Relaxed structures: P42/mnm CrO2(101) on P63/mmc Ti2AlC(0001)

2 cells of CrO2(101) on 6 of Ti2AlC(0001), with [10-1] along [1-100]; the film is strained by +3.9% and +0.1% in the plane and −2.2% along its normal. The learned potential PET-MAD placed the film on the substrate, for up to three pairs of terminations. DFT then relaxed up to 6 Å on each side of the interface, with the rest of the substrate held and the rest of the film rigid, and the same atoms of each slab alone.

The interface (12 Al, 12 C, 20 Cr, 40 O and 24 Ti atoms), relaxed in r2SCAN+rVV10:
108
Lattice="0 5.2862 0 -9.156 0 0 0 0 38.4" pbc="T T F"
Al -9.15 1.76 7.203
Al -6.098 1.76 7.203
Al -3.046 1.76 7.203
Al -7.624 4.403 7.203
Al -4.572 4.403 7.203
Al -1.52 4.403 7.203
Ti -7.629 0.881 9.435
Ti -4.577 0.881 9.435
Ti -1.525 0.881 9.435
Ti -9.155 3.524 9.435
Ti -6.103 3.524 9.435
Ti -3.051 3.524 9.435
C -7.629 2.642 10.599
C -4.577 2.642 10.599
C -1.525 2.642 10.599
C -9.155 5.285 10.599
C -6.103 5.285 10.599
C -3.051 5.285 10.599
Ti -9.155 1.762 11.745
Ti -6.103 1.762 11.745
Ti -3.051 1.762 11.745
Ti -7.629 4.405 11.745
Ti -4.577 4.405 11.745
Ti -1.525 4.405 11.745
Al -7.63 0.881 13.994
Al -4.578 0.881 13.994
Al -1.526 0.881 13.994
Al -6.104 3.524 13.994
Al -3.052 3.524 13.994
Al 0 3.524 13.994
Ti -6.139 1.79 16.179
Ti -2.992 1.77 16.226
Ti -7.689 4.413 16.226
Ti -4.542 4.433 16.178
Ti -0.036 1.729 16.368
Ti -1.489 4.372 16.368
C -6.085 0.033 17.272
C -4.596 2.676 17.272
C -3.064 0.011 17.385
C -7.617 2.654 17.385
C -1.512 2.604 17.576
C -0.013 5.247 17.576
Ti -4.578 1.004 18.418
Ti -6.104 3.648 18.419
Ti -7.553 0.825 18.554
Ti -3.128 3.468 18.554
Ti -1.731 0.792 18.761
Ti -8.95 3.436 18.761
O -3.297 1.716 19.785
O -7.383 4.36 19.785
O -8.105 1.798 20.069
O -2.573 4.442 20.069
Cr -4.21 0.042 20.969
Cr -8.76 0.176 20.998
Cr -6.469 2.685 20.969
Cr -1.92 2.819 20.998
O -1.154 1.079 21.3
O -0.374 3.726 21.301
O -5.682 1.035 21.412
O -5 3.679 21.412
O -7.395 2.491 22.538
O -2.818 2.495 22.536
O -7.86 5.136 22.535
O -3.283 5.131 22.536
Cr -1.911 0.952 23.245
Cr -8.77 3.595 23.245
Cr -6.478 0.962 23.268
Cr -4.202 3.605 23.268
O -5.076 2.034 23.91
O -0.498 2.021 23.889
O -5.608 4.674 23.908
O -1.03 4.66 23.887
O -7.357 0.852 24.91
O -2.776 0.85 24.898
O -7.902 3.49 24.895
O -3.322 3.493 24.909
Cr -8.774 1.936 25.609
Cr -4.196 1.936 25.609
Cr -6.485 4.579 25.609
Cr -1.907 4.579 25.609
O -5.1 0.406 26.329
O -0.522 0.406 26.329
O -5.582 3.049 26.329
O -1.004 3.049 26.329
O -7.871 1.858 27.267
O -3.293 1.858 27.267
O -7.389 4.501 27.267
O -2.811 4.501 27.267
Cr -8.774 0.327 27.987
Cr -4.196 0.327 27.987
Cr -6.485 2.97 27.987
Cr -1.907 2.97 27.987
O -5.582 1.44 28.706
O -1.004 1.44 28.706
O -5.1 4.083 28.706
O -0.522 4.083 28.706
O -7.871 0.249 29.645
O -3.293 0.249 29.645
O -7.389 2.892 29.645
O -2.811 2.892 29.645
Cr -6.485 1.362 30.364
Cr -1.907 1.362 30.364
Cr -8.774 4.005 30.364
Cr -4.196 4.005 30.364
O -5.1 2.475 31.084
O -0.522 2.475 31.084
O -5.582 5.118 31.084
O -1.004 5.118 31.084

The strained slab of P42/mnm CrO2(101) alone (20 Cr and 40 O atoms), relaxed in r2SCAN+rVV10:
60
Lattice="0 5.2862 0 -9.156 0 0 0 0 24" pbc="T T F"
O -7.788 1.19 6.611
O -3.21 1.19 6.612
O -7.48 3.834 6.612
O -2.902 3.834 6.612
Cr -6.657 2.445 7.327
Cr -2.079 2.445 7.327
Cr -8.612 5.088 7.326
Cr -4.034 5.088 7.326
O -5.563 0.744 7.884
O -0.985 0.744 7.884
O -5.129 3.389 7.884
O -0.551 3.389 7.884
O -7.364 2.263 8.951
O -2.786 2.263 8.951
O -7.905 4.905 8.951
O -3.327 4.905 8.951
Cr -6.435 0.696 9.617
Cr -1.857 0.696 9.617
Cr -8.834 3.339 9.617
Cr -4.256 3.339 9.617
O -5.075 1.776 10.313
O -0.497 1.776 10.313
O -5.616 4.419 10.313
O -1.038 4.419 10.313
O -7.364 0.613 11.282
O -2.786 0.613 11.282
O -7.906 3.256 11.282
O -3.328 3.256 11.282
Cr -8.779 1.703 12
Cr -4.201 1.703 12
Cr -6.49 4.346 12
Cr -1.912 4.346 12
O -5.105 0.173 12.72
O -0.527 0.173 12.72
O -5.587 2.816 12.72
O -1.009 2.816 12.72
O -7.876 1.625 13.658
O -3.298 1.625 13.658
O -7.394 4.268 13.658
O -2.816 4.268 13.658
Cr -8.779 0.095 14.378
Cr -4.201 0.095 14.378
Cr -6.49 2.738 14.378
Cr -1.912 2.738 14.378
O -5.587 1.208 15.097
O -1.009 1.208 15.097
O -5.105 3.851 15.097
O -0.527 3.851 15.097
O -7.876 0.016 16.036
O -3.298 0.016 16.036
O -7.394 2.659 16.036
O -2.816 2.659 16.036
Cr -6.49 1.129 16.755
Cr -1.912 1.129 16.755
Cr -8.779 3.772 16.755
Cr -4.201 3.772 16.755
O -5.105 2.242 17.475
O -0.527 2.242 17.475
O -5.587 4.885 17.475
O -1.009 4.885 17.475
